Relaxed structures from a DFT study of interstitial H near the interface of monoclinic HfO2(001) on amorphous SiO2

They can include metastable forms and reference structures, such as a clean host or a free molecule. Learned potentials proposed many of the starting structures, and made any amorphous part.

A periodic cell (HHf50O178Si39, charge +1), relaxed in r2SCAN:
268
Lattice="11.4649 0 0 0.1224 11.5557 0 0 0 26.6217" pbc="T T T"
O 10.488 1.835 0.111
O 0.53 4.075 0.055
O 2.887 8.633 0.1
O 7.943 8.835 0.118
O 3.448 11.315 0.09
O 1.17 6.728 0.207
O 6.161 4.152 0.302
O 2.785 2.292 0.511
O 9.651 5.3 0.535
O 0.595 9.309 0.516
O 7.456 0.254 0.624
Hf 5.684 11.402 0.681
O 5.466 7.006 0.768
Hf 3.555 6.775 0.964
Hf 10.004 9.014 0.981
Hf 0.783 2.232 1.22
Hf 7.766 4.491 1.242
Hf 9.128 0.784 1.405
Hf 4.732 3.184 1.373
Hf 0.139 5.58 1.582
Hf 2.415 10.096 1.551
Hf 6.834 7.988 1.682
O 1.197 0.311 1.78
O 8.318 2.688 1.819
O 3.623 4.89 1.759
O 5.867 9.729 1.897
O 10.644 7.355 2.013
O 5.483 1.449 2.36
O 10.14 10.69 2.412
O 0.923 3.773 2.545
O 7.76 6.165 2.47
O 3.303 8.357 2.577
O 10.823 1.748 2.744
O 8.626 8.67 2.736
O 6.307 4.024 2.827
O 1.694 6.274 2.819
O 3.868 10.968 2.78
O 3.553 2.849 3.232
O 10.335 5.113 3.237
O 8.148 0.556 3.291
O 1.255 9.733 3.277
O 5.902 7.581 3.506
Hf 0.223 0.001 3.653
Hf 7.156 2.296 3.685
Hf 2.636 4.616 3.692
Hf 9.508 6.969 3.715
Hf 4.852 9.352 3.747
Hf 3.988 1.054 4.024
Hf 1.787 7.932 4.127
Hf 8.684 10.304 4.103
Hf 10.872 3.353 4.152
Hf 6.333 5.689 4.172
O 1.95 0.786 4.412
O 8.868 3.029 4.523
O 4.335 5.394 4.48
O 6.674 10.028 4.469
O 11.243 7.549 4.58
O 5.879 1.313 5.04
O 1.321 3.634 5.101
O 8.235 5.927 5.125
O 10.566 10.546 5.063
O 3.664 8.244 5.167
O 11.16 1.465 5.339
O 6.615 3.781 5.394
O 2.076 6.078 5.418
O 8.968 8.386 5.392
O 4.389 10.721 5.354
O 3.61 2.046 5.91
O 1.381 8.976 5.924
O 8.299 11.312 5.941
O 10.513 4.393 5.965
O 5.974 6.594 6.064
Hf 1.606 1.738 6.274
Hf 8.497 4.057 6.348
Hf 10.873 8.624 6.346
Hf 6.3 10.962 6.296
Hf 3.945 6.359 6.373
Hf 9.927 0.416 6.718
Hf 5.335 2.745 6.713
Hf 3.13 9.648 6.74
Hf 0.789 5.071 6.775
Hf 7.717 7.347 6.79
O 2.159 11.442 7.044
O 4.378 4.53 7.136
O 6.742 9.13 7.118
O 9.017 2.249 7.171
O 11.345 6.869 7.262
O 6.242 1.05 7.669
O 1.662 3.365 7.707
O 10.903 10.274 7.67
O 8.596 5.659 7.779
O 4.027 7.957 7.779
O 0.123 1.293 7.937
O 4.803 10.52 7.939
O 7.039 3.627 8
O 2.458 5.927 8.043
O 9.371 8.193 8.066
O 4.297 2.425 8.547
O 2.018 9.289 8.51
O 8.853 0.076 8.552
O 11.159 4.72 8.632
O 6.683 7.04 8.695
Hf 7.933 1.87 8.912
Hf 5.688 8.812 8.949
Hf 1.119 11.105 8.86
Hf 3.341 4.209 8.96
Hf 10.261 6.527 9.079
Hf 4.734 0.592 9.283
Hf 0.18 2.902 9.348
Hf 7.123 5.211 9.421
Hf 9.403 9.824 9.379
Hf 2.523 7.551 9.453
O 2.74 0.232 9.671
O 5.118 4.893 9.85
O 7.418 9.532 9.756
O 9.668 2.348 9.963
O 0.541 7.136 9.979
O 6.622 0.832 10.265
O 2.035 3.175 10.287
O 11.282 10.152 10.262
O 8.986 5.401 10.407
O 4.44 7.734 10.407
O 0.508 1.03 10.474
O 7.364 3.301 10.537
O 5.152 10.221 10.531
O 2.847 5.596 10.618
O 9.734 7.959 10.791
O 4.346 1.605 11.078
O 2.13 8.861 11.11
O 9.003 10.919 11.199
O 11.262 3.865 11.251
Hf 2.349 1.205 11.512
O 6.74 6.127 11.52
Hf 9.228 3.667 11.596
Hf 4.735 5.91 11.613
Hf 7.072 10.457 11.623
Hf 10.614 0.185 11.713
Hf 0.173 8.299 11.728
Hf 6.153 2.201 11.793
Hf 3.873 9.452 11.929
Hf 1.569 4.582 12.002
Hf 8.426 7.034 12.382
O 7.545 8.766 12.419
O 3.016 11.129 12.376
O 5.036 3.854 12.47
O 1.488 6.87 12.534
O 2.556 2.887 12.825
O 11.22 10.09 12.835
O 7.229 0.69 12.887
O 9.658 1.691 12.857
O 0.713 0.686 13.028
O 4.015 7.688 13.028
O 7.625 3.107 13.065
O 9.405 5 13.079
O 5.473 10.516 13.086
O 3.304 5.35 13.229
O 10.528 7.159 13.226
Si 4.007 3.123 13.528
O 4.787 1.609 13.606
O 0.508 4.811 13.644
Si 2.728 6.828 13.577
Si 8.242 1.734 13.669
Si 10.638 5.637 13.946
Si 0.798 10.917 13.996
O 1.695 9.481 14.076
Si 5.013 0.057 14.232
O 8.045 6.874 14.357
O 3.902 3.542 15.04
O 3.885 11.022 15.019
O 10.628 10.969 15.034
O 2.282 7.193 15.098
O 8.194 1.663 15.296
O 1.319 0.052 15.407
O 6.106 0.24 15.397
O 10.457 5.426 15.545
Si 1.626 8.623 15.475
H 10.621 0.19 15.608
O 8.896 9.022 15.622
Si 8.14 7.561 15.788
O 11.505 8.585 15.82
Si 10.297 9.621 16.053
Si 2.758 11.025 16.151
Si 6.861 1.372 16.251
O 6.681 7.789 16.407
O 5.971 2.722 16.454
Si 4.575 3.571 16.494
O 2.43 9.477 16.585
O 4.759 5.136 16.823
O 8.94 6.796 16.999
Si 10.228 5.826 17.095
O 3.138 0.304 17.416
O 3.464 2.936 17.469
O 10.324 10.3 17.488
O 11.527 6.63 17.644
O 7.199 0.748 17.702
O 4.493 7.702 17.651
Si 6.007 8.299 17.772
O 6.274 9.886 17.819
Si 4.137 6.138 17.941
O 2.55 5.962 18.072
O 10.022 4.62 18.196
Si 2.969 1.651 18.296
O 1.412 1.751 18.689
Si 7.014 11.031 18.695
Si 1.167 6.352 18.793
Si 10.072 10.537 19.078
O 6.584 7.706 19.178
O 4.88 5.695 19.305
O 8.466 10.595 19.3
O 10.709 0.346 19.454
O 3.937 1.578 19.564
Si 10.68 4.354 19.693
O 0.633 5.14 19.718
O 1.368 7.681 19.669
Si 0.339 1.461 19.872
O 10.762 9.33 19.902
O 5.965 11.325 19.884
O 10.946 2.807 20.041
Si 6.083 6.451 20.071
O 7.331 5.47 20.307
Si 0.744 8.891 20.513
O 1.812 10.119 20.454
Si 4.799 0.748 20.638
O 9.751 4.889 20.902
O 1.17 0.991 21.199
O 5.778 1.76 21.411
Si 8.283 5.02 21.535
O 5.451 6.854 21.516
Si 2.19 11.231 21.59
O 3.794 11.543 21.554
O 5.189 4.22 21.979
O 7.711 3.59 22.107
O 0.548 8.469 22.064
Si 6.204 3.005 22.327
Si 5.015 5.717 22.586
O 8.267 6.18 22.69
O 1.71 10.605 23.027
O 3.524 5.847 23.129
Si 0.748 9.325 23.423
O 6.025 2.435 23.842
O 5.987 5.819 23.877
Si 7.381 6.591 24.003
O 10.776 9.797 23.968
O 10.124 0.688 24.334
O 7.108 8.155 24.265
O 11.221 2.978 24.418
O 1.708 4.652 24.366
O 8.278 10.401 24.506
O 3.514 1.416 24.58
Si 3.213 5.16 24.573
O 1.348 8.396 24.6
O 10.713 5.5 24.759
Si 9.805 10.755 24.812
Si 4.801 2.409 24.878
O 4.147 3.876 24.925
Si 0.326 4.348 25.066
Si 11.083 1.604 25.209
O 8.145 6.014 25.318
Si 7.272 9.402 25.302
O 1.119 1.065 25.678
O 3.447 6.195 25.734
O 5.939 10.187 25.725
Si 9.689 6.212 25.781
Si 2.755 1.084 25.976
O 10.141 7.723 26.011
Si 1.387 8.21 26.199
O 5.222 1.817 26.351
O 9.975 10.762 26.432

A periodic cell (HHf50O178Si39, charge +1), relaxed in r2SCAN:
268
Lattice="11.4649 0 0 0.1224 11.5557 0 0 0 26.6217" pbc="T T T"
O 0.529 4.077 0.046
O 10.486 1.832 0.098
O 2.876 8.64 0.08
O 7.934 8.841 0.112
O 3.443 11.317 0.086
O 1.169 6.729 0.197
O 6.141 4.162 0.302
O 2.774 2.293 0.508
O 9.644 5.293 0.534
O 0.584 9.308 0.504
O 7.445 0.251 0.623
O 5.46 7.012 0.744
Hf 5.67 11.402 0.688
Hf 3.55 6.78 0.936
Hf 9.992 9.015 0.971
Hf 0.775 2.232 1.215
Hf 7.752 4.491 1.236
Hf 9.117 0.786 1.397
Hf 4.718 3.191 1.384
Hf 2.402 10.095 1.54
Hf 0.131 5.581 1.577
Hf 6.822 7.986 1.674
O 1.185 0.311 1.772
O 8.302 2.687 1.808
O 3.606 4.902 1.75
O 5.853 9.725 1.89
O 10.63 7.354 2.002
O 5.469 1.448 2.367
O 10.127 10.69 2.397
O 0.91 3.772 2.54
O 7.746 6.163 2.463
O 3.287 8.353 2.56
O 10.81 1.747 2.739
O 8.612 8.668 2.723
O 6.292 4.021 2.826
O 1.67 6.272 2.823
O 3.855 10.967 2.771
O 3.537 2.852 3.229
O 10.325 5.115 3.233
O 8.138 0.557 3.285
O 1.244 9.734 3.268
O 5.883 7.575 3.494
Hf 0.21 0 3.647
Hf 7.141 2.292 3.684
Hf 2.617 4.619 3.691
Hf 9.493 6.968 3.705
Hf 4.833 9.348 3.74
Hf 3.973 1.052 4.022
Hf 10.856 3.353 4.148
Hf 1.77 7.932 4.12
Hf 8.666 10.3 4.091
Hf 6.317 5.687 4.169
O 1.935 0.785 4.408
O 8.852 3.037 4.509
O 4.319 5.386 4.48
O 6.653 10.028 4.456
O 11.226 7.555 4.566
O 5.864 1.311 5.038
O 10.546 10.547 5.047
O 1.306 3.633 5.101
O 8.219 5.925 5.12
O 3.645 8.243 5.157
O 11.146 1.466 5.339
O 4.369 10.721 5.346
O 6.598 3.779 5.397
O 2.06 6.075 5.42
O 8.946 8.384 5.375
O 3.594 2.046 5.905
O 1.361 8.975 5.92
O 8.279 11.297 5.93
O 10.496 4.382 5.963
O 5.955 6.59 6.056
Hf 1.591 1.736 6.276
Hf 8.48 4.053 6.347
Hf 10.85 8.62 6.334
Hf 6.279 10.959 6.288
Hf 3.927 6.352 6.372
Hf 9.903 0.414 6.703
Hf 5.315 2.744 6.714
Hf 3.106 9.649 6.734
Hf 0.772 5.06 6.778
Hf 7.7 7.342 6.781
O 2.14 11.445 7.045
O 8.968 2.233 7.138
O 4.366 4.53 7.148
O 6.712 9.119 7.101
O 11.318 6.856 7.238
O 10.879 10.275 7.65
O 6.212 1.046 7.664
O 1.652 3.352 7.715
O 8.574 5.651 7.779
O 4.002 7.954 7.768
O 4.779 10.519 7.932
O 0.1 1.289 7.951
O 7.017 3.622 8.017
O 2.444 5.916 8.049
O 9.35 8.192 8.034
O 8.825 0.079 8.527
O 4.273 2.424 8.547
O 2.005 9.294 8.51
O 11.147 4.702 8.624
O 6.66 7.029 8.69
Hf 7.915 1.868 8.906
Hf 5.661 8.802 8.931
Hf 1.093 11.11 8.868
Hf 3.32 4.205 8.974
Hf 10.234 6.514 9.058
Hf 4.707 0.591 9.276
Hf 9.382 9.827 9.344
Hf 0.167 2.889 9.359
Hf 7.093 5.206 9.434
Hf 2.491 7.55 9.445
O 2.712 0.238 9.68
O 7.394 9.526 9.722
O 9.64 2.438 9.877
O 5.093 4.886 9.871
O 0.528 7.096 9.926
O 11.262 10.113 10.21
O 6.588 0.838 10.264
O 2.019 3.169 10.312
O 8.963 5.386 10.419
O 4.421 7.73 10.397
O 0.465 0.982 10.545
O 5.135 10.223 10.512
O 7.338 3.293 10.578
O 2.828 5.596 10.648
O 9.685 7.913 10.736
O 4.315 1.622 11.075
O 2.1 8.841 11.117
O 8.969 10.949 11.144
O 11.25 3.887 11.254
Hf 2.313 1.206 11.525
O 6.711 6.113 11.531
Hf 9.236 3.66 11.568
Hf 4.704 5.929 11.631
Hf 7.057 10.432 11.584
Hf 0.111 8.234 11.71
Hf 6.109 2.198 11.79
Hf 10.768 11.493 11.812
Hf 3.839 9.464 11.893
Hf 1.554 4.591 12.036
Hf 8.412 7.022 12.372
O 7.522 8.746 12.381
O 3.031 11.151 12.382
O 5.005 3.855 12.495
O 1.459 6.868 12.58
O 11.008 9.818 12.737
O 9.667 1.639 12.807
O 7.215 0.626 12.885
O 2.533 2.886 12.854
O 3.994 7.727 13.018
O 9.347 4.897 13.124
O 5.46 10.495 13.089
O 0.681 0.668 13.153
O 7.567 3.039 13.151
O 10.481 7.043 13.171
O 3.289 5.395 13.297
Si 3.987 3.107 13.544
O 4.774 1.593 13.607
Si 8.258 1.663 13.556
Si 2.709 6.889 13.605
O 0.478 4.763 13.671
Si 10.588 5.565 13.952
Si 5.006 0.043 14.216
O 1.575 9.852 14.296
O 8.088 6.923 14.361
Si 0.822 11.319 14.478
O 3.887 3.489 15.069
O 2.27 7.422 15.079
O 3.94 11.042 15.113
O 10.749 11.108 15.085
O 6.163 0.272 15.348
O 8.311 1.56 15.321
O 8.937 9.157 15.508
O 10.406 5.377 15.557
Si 1.592 8.817 15.558
O 1.518 0.433 15.732
H 9.129 1.137 15.659
Si 8.237 7.685 15.753
O 11.501 8.696 15.979
Si 10.316 9.808 16.005
Si 6.791 1.347 16.321
Si 2.897 11.137 16.329
O 6.04 2.762 16.407
O 6.78 7.858 16.412
Si 4.613 3.61 16.485
O 4.8 5.183 16.747
O 2.431 9.615 16.708
O 9.082 6.97 16.971
Si 10.281 5.892 17.084
O 3.594 2.981 17.549
O 10.134 10.403 17.483
O 3.44 0.343 17.576
O 0.199 6.588 17.557
O 7.196 0.767 17.746
O 4.59 7.722 17.665
Si 6.108 8.309 17.792
Si 4.229 6.156 17.926
O 6.359 9.9 17.88
O 2.653 5.98 18.12
O 10.02 4.739 18.238
Si 3.106 1.706 18.402
O 1.528 1.732 18.704
Si 1.241 6.386 18.772
Si 7.035 11.049 18.787
Si 10.074 10.607 19.079
O 5.025 5.645 19.234
O 6.685 7.69 19.188
O 10.763 0.395 19.431
O 8.482 10.71 19.436
O 1.395 7.745 19.614
O 4.003 1.733 19.724
Si 10.727 4.418 19.702
O 0.675 5.211 19.727
Si 0.401 1.496 19.856
O 10.792 9.384 19.856
O 5.928 11.353 19.907
O 11.026 2.859 19.965
Si 6.173 6.423 20.06
O 7.417 5.45 20.333
Si 0.766 8.938 20.479
O 1.835 10.166 20.455
Si 4.829 0.788 20.734
O 9.825 4.882 20.963
O 1.189 1.034 21.213
O 5.882 1.706 21.526
O 5.474 6.814 21.477
O 3.679 0.016 21.603
Si 8.351 5.021 21.583
Si 2.194 11.264 21.611
O 5.243 4.186 21.974
O 0.556 8.497 22.026
O 7.775 3.596 22.168
Si 6.272 3.003 22.39
Si 5.037 5.689 22.561
O 8.3 6.197 22.717
O 1.694 10.623 23.032
O 3.541 5.812 23.088
Si 0.734 9.332 23.404
O 6.068 2.481 23.916
O 5.996 5.816 23.858
O 10.754 9.793 23.939
Si 7.382 6.599 24.013
O 10.125 0.688 24.32
O 1.695 4.682 24.35
O 7.095 8.161 24.267
O 11.232 2.974 24.407
Si 3.208 5.17 24.55
O 8.264 10.409 24.496
O 3.532 1.423 24.584
O 1.327 8.398 24.582
O 10.691 5.488 24.753
Si 9.795 10.755 24.797
Si 4.806 2.428 24.905
O 4.129 3.884 24.929
Si 0.322 4.351 25.057
Si 11.085 1.601 25.199
O 8.127 6.017 25.337
Si 7.26 9.412 25.3
O 1.121 1.059 25.663
O 3.446 6.223 25.695
O 5.928 10.197 25.722
Si 9.678 6.206 25.783
Si 2.755 1.087 25.971
O 10.133 7.718 26.003
Si 1.375 8.211 26.183
O 5.211 1.826 26.375
O 9.968 10.759 26.415

A periodic cell (HHf50O178Si39, charge +1), relaxed in r2SCAN:
268
Lattice="11.4649 0 0 0.1224 11.5557 0 0 0 26.6217" pbc="T T T"
O 0.519 4.075 0.046
O 10.486 1.83 0.097
O 2.872 8.634 0.076
O 7.934 8.845 0.111
O 3.441 11.314 0.079
O 1.16 6.722 0.194
O 6.14 4.16 0.292
O 2.768 2.291 0.497
O 9.645 5.298 0.536
O 0.583 9.307 0.496
O 7.448 0.254 0.614
O 5.459 7.014 0.744
Hf 5.672 11.408 0.689
Hf 3.55 6.781 0.948
Hf 9.992 9.018 0.973
Hf 0.774 2.234 1.216
Hf 7.749 4.495 1.231
Hf 9.116 0.791 1.397
Hf 4.72 3.193 1.38
Hf 2.402 10.096 1.537
Hf 0.13 5.581 1.581
O 3.608 4.9 1.747
Hf 6.822 7.988 1.676
O 1.185 0.312 1.764
O 8.304 2.693 1.802
O 5.856 9.73 1.886
O 10.631 7.357 1.997
O 5.471 1.449 2.358
O 10.126 10.692 2.39
O 0.912 3.773 2.538
O 7.746 6.166 2.459
O 3.29 8.358 2.556
O 10.811 1.749 2.736
O 8.613 8.671 2.723
O 6.292 4.026 2.816
O 1.677 6.276 2.816
O 3.857 10.971 2.765
O 3.541 2.855 3.225
O 10.329 5.12 3.234
O 8.137 0.562 3.279
O 1.245 9.737 3.263
O 5.884 7.581 3.49
Hf 0.214 0.004 3.646
Hf 7.143 2.3 3.68
Hf 2.621 4.622 3.692
Hf 9.496 6.973 3.708
Hf 4.836 9.355 3.739
Hf 3.973 1.056 4.02
Hf 10.86 3.356 4.149
Hf 1.773 7.936 4.12
Hf 8.668 10.306 4.091
Hf 6.32 5.692 4.167
O 1.937 0.791 4.402
O 8.855 3.04 4.503
O 4.322 5.394 4.473
O 6.655 10.031 4.456
O 11.229 7.562 4.562
O 5.866 1.319 5.03
O 10.549 10.555 5.04
O 1.311 3.64 5.096
O 8.223 5.933 5.114
O 3.649 8.252 5.153
O 11.151 1.473 5.335
O 4.373 10.729 5.342
O 6.601 3.787 5.382
O 2.064 6.083 5.413
O 8.952 8.392 5.377
O 3.596 2.05 5.902
O 1.365 8.977 5.916
O 8.281 11.31 5.922
O 10.5 4.387 5.959
O 5.96 6.601 6.051
Hf 1.593 1.742 6.278
Hf 8.483 4.061 6.339
Hf 10.855 8.624 6.338
Hf 6.282 10.968 6.288
Hf 3.93 6.363 6.37
Hf 9.907 0.422 6.7
Hf 5.318 2.755 6.707
Hf 3.11 9.657 6.734
Hf 0.776 5.067 6.777
Hf 7.703 7.352 6.783
O 2.136 11.448 7.034
O 8.979 2.244 7.135
O 4.369 4.54 7.137
O 6.727 9.135 7.107
O 11.318 6.86 7.234
O 10.882 10.284 7.639
O 6.216 1.056 7.655
O 1.656 3.36 7.708
O 8.579 5.66 7.768
O 4.009 7.961 7.766
O 4.785 10.526 7.929
O 0.102 1.296 7.95
O 7.022 3.635 7.993
O 2.446 5.925 8.04
O 9.356 8.197 8.047
O 8.823 0.085 8.52
O 4.286 2.44 8.542
O 2.008 9.302 8.505
O 11.153 4.712 8.622
O 6.667 7.04 8.684
Hf 7.917 1.882 8.899
Hf 5.672 8.815 8.937
Hf 1.093 11.115 8.866
Hf 3.325 4.216 8.968
Hf 10.237 6.517 9.065
Hf 4.714 0.603 9.273
Hf 9.378 9.843 9.348
Hf 0.161 2.899 9.363
Hf 7.111 5.212 9.419
Hf 2.499 7.557 9.443
O 2.713 0.262 9.656
O 7.398 9.524 9.749
O 9.639 2.435 9.887
O 5.106 4.906 9.859
O 0.529 7.113 9.922
O 11.255 10.13 10.198
O 6.599 0.845 10.252
O 2.022 3.181 10.298
O 8.968 5.382 10.397
O 4.43 7.743 10.397
O 0.47 0.998 10.546
O 7.336 3.308 10.535
O 5.142 10.239 10.514
O 2.835 5.603 10.634
O 9.691 7.911 10.768
O 4.325 1.622 11.069
O 2.109 8.844 11.105
O 8.971 10.959 11.145
O 11.251 3.88 11.26
Hf 2.331 1.216 11.511
O 6.73 6.15 11.546
Hf 9.216 3.651 11.588
Hf 4.726 5.927 11.619
Hf 7.058 10.464 11.606
Hf 0.127 8.257 11.706
Hf 10.631 0 11.808
Hf 6.135 2.206 11.785
Hf 3.852 9.464 11.89
Hf 1.553 4.593 12.018
O 3.006 11.138 12.343
Hf 8.431 7.058 12.394
O 7.549 8.79 12.427
O 5.022 3.873 12.48
O 1.471 6.87 12.559
O 11.054 9.868 12.714
O 9.649 1.647 12.81
O 2.543 2.896 12.836
O 7.202 0.669 12.88
O 3.997 7.726 13.025
O 7.622 3.079 13.05
O 9.356 4.978 13.098
O 5.43 10.51 13.099
O 0.7 0.669 13.169
O 10.515 7.107 13.222
O 3.3 5.381 13.273
Si 3.996 3.135 13.53
O 4.796 1.629 13.595
Si 8.25 1.702 13.636
Si 2.717 6.868 13.584
O 0.484 4.785 13.661
Si 10.605 5.599 13.951
Si 4.995 0.077 14.219
O 1.591 9.769 14.267
O 8.146 7 14.417
Si 0.804 11.227 14.414
O 10.718 10.986 14.984
O 3.818 11.18 15.037
O 3.87 3.509 15.058
O 2.272 7.348 15.078
O 8.186 1.646 15.265
O 6.089 0.218 15.395
Si 1.636 8.756 15.543
O 10.431 5.39 15.562
O 1.356 0.278 15.806
Si 8.213 7.616 15.873
O 8.913 9.135 15.865
Si 10.361 9.749 15.938
O 11.538 8.66 16.016
Si 6.865 1.363 16.211
Si 2.859 11.109 16.31
O 5.978 2.711 16.438
Si 4.587 3.561 16.487
O 6.738 7.776 16.472
O 2.501 9.55 16.668
O 4.783 5.131 16.793
Si 10.279 5.814 17.109
O 9.023 6.831 17.061
H 11.035 11.433 17.242
O 10.481 10.654 17.448
O 3.507 2.943 17.515
O 3.366 0.291 17.583
O 0.158 6.573 17.61
O 7.223 0.749 17.671
O 4.529 7.685 17.68
Si 6.034 8.294 17.813
O 6.27 9.888 17.839
Si 4.201 6.111 17.946
O 2.622 5.922 18.125
O 10.072 4.64 18.253
Si 3.08 1.67 18.392
O 1.501 1.683 18.75
Si 7.02 11.053 18.664
Si 1.232 6.359 18.793
O 6.612 7.727 19.228
O 8.509 10.596 19.225
Si 10.105 10.631 19.159
O 4.986 5.648 19.277
O 10.742 0.416 19.562
O 1.429 7.733 19.611
O 4.013 1.693 19.689
Si 10.735 4.402 19.748
O 0.671 5.216 19.785
O 10.825 9.353 19.788
O 6.018 11.369 19.881
Si 0.435 1.508 19.96
O 11.066 2.862 20.09
Si 6.134 6.439 20.089
O 7.397 5.484 20.342
O 1.836 10.172 20.444
Si 0.801 8.92 20.474
Si 4.873 0.772 20.694
O 9.8 4.895 20.967
O 1.241 1.017 21.283
O 5.883 1.717 21.502
O 5.453 6.825 21.513
Si 8.327 5.037 21.589
Si 2.254 11.232 21.624
O 3.858 11.524 21.565
O 5.223 4.19 21.978
O 0.546 8.502 22.013
O 7.757 3.608 22.162
Si 6.257 3.008 22.383
Si 5.021 5.687 22.584
O 8.285 6.205 22.73
O 1.763 10.57 23.033
O 3.525 5.816 23.104
Si 0.753 9.317 23.407
O 6.054 2.47 23.902
O 5.989 5.8 23.875
O 10.783 9.817 23.923
Si 7.367 6.596 24.03
O 10.114 0.691 24.316
O 7.073 8.157 24.276
O 11.222 2.974 24.405
O 1.683 4.679 24.352
O 8.279 10.384 24.48
O 3.526 1.415 24.576
Si 3.194 5.164 24.563
O 1.322 8.368 24.578
O 10.679 5.487 24.751
Si 9.802 10.753 24.793
Si 4.797 2.421 24.899
O 4.119 3.876 24.922
Si 0.309 4.349 25.06
Si 11.08 1.6 25.197
O 8.12 6.019 25.349
Si 7.26 9.413 25.301
O 1.116 1.049 25.646
O 3.439 6.212 25.708
O 5.934 10.21 25.714
Si 9.675 6.212 25.786
Si 2.748 1.081 25.966
O 10.129 7.724 25.993
Si 1.372 8.203 26.185
O 5.207 1.825 26.368
O 9.973 10.757 26.407
